Relaxed structures: TiN(001) on TiO2-ended BaTiO3(001) (cubic perovskite structure)

The metal film is strained to fit the substrate, and the learned potential PET-MAD placed it. DFT then relaxed the substrate's upper half and the film's two nearest planes, with the rest of the film rigid.

The substrate's slab alone (15 Ba, 45 O and 15 Ti atoms), relaxed in r2SCAN+rVV10:
75
Lattice="3.9824 7.9648 0 -7.9648 3.9824 0 0 0 29.7096" pbc="T T F"
O -1.995 1.987 5.5
Ba -7.959 3.989 5.522
Ba -3.976 3.989 5.522
Ba 0.006 3.989 5.522
O -5.977 5.97 5.5
O -1.995 5.97 5.5
O 1.987 5.97 5.5
Ba -3.976 7.972 5.522
Ba 0.006 7.972 5.522
O -1.995 9.952 5.5
Ti -1.978 2.006 7.386
O -0.008 1.987 7.413
O -5.978 3.974 7.413
O -1.995 3.974 7.413
O 1.987 3.974 7.413
Ti -5.96 5.988 7.386
O -3.99 5.969 7.413
Ti -1.978 5.988 7.386
O -0.008 5.969 7.413
Ti 2.004 5.988 7.386
O -1.995 7.957 7.413
O 1.987 7.957 7.413
O -3.99 9.952 7.413
Ti -1.978 9.971 7.386
O -0.008 9.952 7.413
Ba 0 0 9.457
O -1.991 1.991 9.457
Ba -3.982 3.982 9.457
Ba 0 3.982 9.457
O -5.974 5.974 9.457
O -1.991 5.974 9.457
O 1.991 5.974 9.457
Ba -3.982 7.965 9.457
Ba 0 7.965 9.457
O -1.991 9.956 9.457
Ti -1.924 1.922 11.411
O -4.032 2.018 11.436
O -0.051 2.019 11.437
O -6.002 4.032 11.435
O -2.019 4.033 11.436
O 1.963 4.034 11.435
Ti -5.905 5.907 11.411
Ti -1.923 5.904 11.411
Ti 2.06 5.905 11.41
O -4.035 6 11.435
O -0.051 6.001 11.436
O -2.019 8.015 11.436
O 1.964 8.016 11.436
Ti -1.924 9.888 11.411
O -4.034 9.983 11.435
O -2.016 2.014 13.447
O -5.997 6 13.445
O -2.02 5.995 13.444
O 1.968 5.997 13.445
O -2.018 9.981 13.443
Ba -3.97 3.966 13.521
Ba 0.015 3.969 13.524
Ba -3.967 7.948 13.519
Ba 0.016 7.947 13.523
Ba -3.966 11.935 13.519
Ti -1.92 1.917 15.315
Ti -5.9 5.9 15.319
Ti -1.919 5.897 15.317
Ti 2.072 5.904 15.316
Ti -1.92 9.88 15.316
O -4.085 2.053 15.443
O -0.104 2.055 15.443
O -6.037 4.089 15.444
O -2.055 4.082 15.443
O 1.931 4.092 15.449
O -4.082 6.037 15.446
O -0.106 6.035 15.441
O -2.051 8.066 15.439
O 1.93 8.064 15.441
O -4.077 10.016 15.442

The substrate's slab alone (15 Ba, 45 O and 15 Ti atoms), relaxed in r2SCAN+rVV10:
75
Lattice="3.9824 7.9648 0 -7.9648 3.9824 0 0 0 29.7096" pbc="T T F"
O -1.995 1.987 5.5
Ba -7.959 3.989 5.522
Ba -3.976 3.989 5.522
Ba 0.006 3.989 5.522
O -5.977 5.97 5.5
O -1.995 5.97 5.5
O 1.987 5.97 5.5
Ba -3.976 7.972 5.522
Ba 0.006 7.972 5.522
O -1.995 9.952 5.5
Ti -1.978 2.006 7.386
O -0.008 1.987 7.413
O -5.978 3.974 7.413
O -1.995 3.974 7.413
O 1.987 3.974 7.413
Ti -5.96 5.988 7.386
O -3.99 5.969 7.413
Ti -1.978 5.988 7.386
O -0.008 5.969 7.413
Ti 2.004 5.988 7.386
O -1.995 7.957 7.413
O 1.987 7.957 7.413
O -3.99 9.952 7.413
Ti -1.978 9.971 7.386
O -0.008 9.952 7.413
Ba 0 0 9.457
O -1.991 1.991 9.457
Ba -3.982 3.982 9.457
Ba 0 3.982 9.457
O -5.974 5.974 9.457
O -1.991 5.974 9.457
O 1.991 5.974 9.457
Ba -3.982 7.965 9.457
Ba 0 7.965 9.457
O -1.991 9.956 9.457
Ti -1.984 1.983 11.405
O -0.005 1.992 11.428
O -5.975 3.987 11.428
O -1.993 3.987 11.428
O 1.989 3.987 11.428
Ti -5.966 5.966 11.405
O -3.988 5.975 11.428
Ti -1.984 5.966 11.405
O -0.005 5.975 11.428
Ti 1.998 5.966 11.405
O -1.993 7.97 11.428
O 1.989 7.97 11.428
Ti -1.984 9.948 11.405
O -3.988 9.957 11.428
O -0.005 9.957 11.428
O -2.004 2.003 13.434
O -5.986 5.985 13.434
O -2.004 5.985 13.434
O 1.979 5.985 13.434
O -2.004 9.968 13.434
Ba -3.972 3.971 13.506
Ba 0.011 3.971 13.506
Ba -3.972 7.953 13.506
Ba 0.011 7.953 13.506
Ba -3.972 11.936 13.506
Ti -1.914 1.913 15.31
Ti -5.896 5.895 15.31
Ti -1.914 5.895 15.31
Ti 2.068 5.895 15.31
Ti -1.914 9.878 15.31
O -4.082 2.05 15.435
O -0.1 2.05 15.435
O -6.034 4.081 15.435
O -2.051 4.081 15.435
O 1.931 4.081 15.435
O -4.082 6.033 15.435
O -0.1 6.033 15.435
O -2.051 8.064 15.435
O 1.931 8.064 15.435
O -4.082 10.015 15.435

The strained film alone (36 N and 36 Ti atoms), relaxed in r2SCAN+rVV10:
72
Lattice="3.9824 7.9648 0 -7.9648 3.9824 0 0 0 29.7096" pbc="T T F"
N -2.45 1.413 17.681
N -5.105 2.741 17.681
N -7.76 4.068 17.681
N -1.123 4.068 17.681
N -3.778 5.396 17.681
N -6.433 6.723 17.681
N 0.205 6.723 17.681
N -2.45 8.051 17.681
N -5.105 9.378 17.681
Ti -0.459 2.077 17.84
Ti -3.114 3.405 17.84
Ti -5.769 4.732 17.84
Ti 0.869 4.732 17.84
Ti -1.786 6.06 17.84
Ti -4.441 7.387 17.84
Ti 2.196 7.387 17.84
Ti -0.459 8.715 17.84
Ti -3.114 10.042 17.84
N -0.459 2.077 19.839
N -3.114 3.405 19.839
N -5.769 4.732 19.839
N 0.868 4.732 19.839
N -1.786 6.06 19.839
N -4.441 7.387 19.839
N 2.196 7.387 19.839
N -0.459 8.715 19.839
N -3.114 10.042 19.839
Ti -2.45 1.414 19.851
Ti -5.105 2.741 19.851
Ti -7.76 4.069 19.851
Ti -1.123 4.069 19.851
Ti -3.778 5.396 19.851
Ti -6.433 6.724 19.851
Ti 0.205 6.724 19.851
Ti -2.45 8.051 19.851
Ti -5.105 9.379 19.851
N -2.451 1.413 21.967
Ti -0.46 2.077 21.967
N -5.106 2.741 21.967
Ti -3.114 3.405 21.967
N -7.761 4.068 21.967
N -1.123 4.068 21.967
Ti -5.769 4.732 21.967
Ti 0.868 4.732 21.967
N -3.778 5.396 21.967
Ti -1.787 6.059 21.967
N -6.433 6.723 21.967
N 0.204 6.723 21.967
Ti -4.442 7.387 21.967
Ti 2.196 7.387 21.967
N -2.451 8.051 21.967
Ti -0.459 8.714 21.967
N -5.106 9.378 21.967
Ti -3.114 10.042 21.967
Ti -2.451 1.413 24.08
N -0.46 2.077 24.08
Ti -5.106 2.741 24.08
N -3.114 3.405 24.08
Ti -7.76 4.068 24.08
Ti -1.123 4.068 24.08
N -5.769 4.732 24.08
N 0.868 4.732 24.08
Ti -3.778 5.396 24.08
N -1.787 6.059 24.08
Ti -6.433 6.723 24.08
Ti 0.204 6.723 24.08
N -4.442 7.387 24.08
N 2.196 7.387 24.08
Ti -2.451 8.051 24.08
N -0.459 8.714 24.08
Ti -5.106 9.378 24.08
N -3.114 10.042 24.08
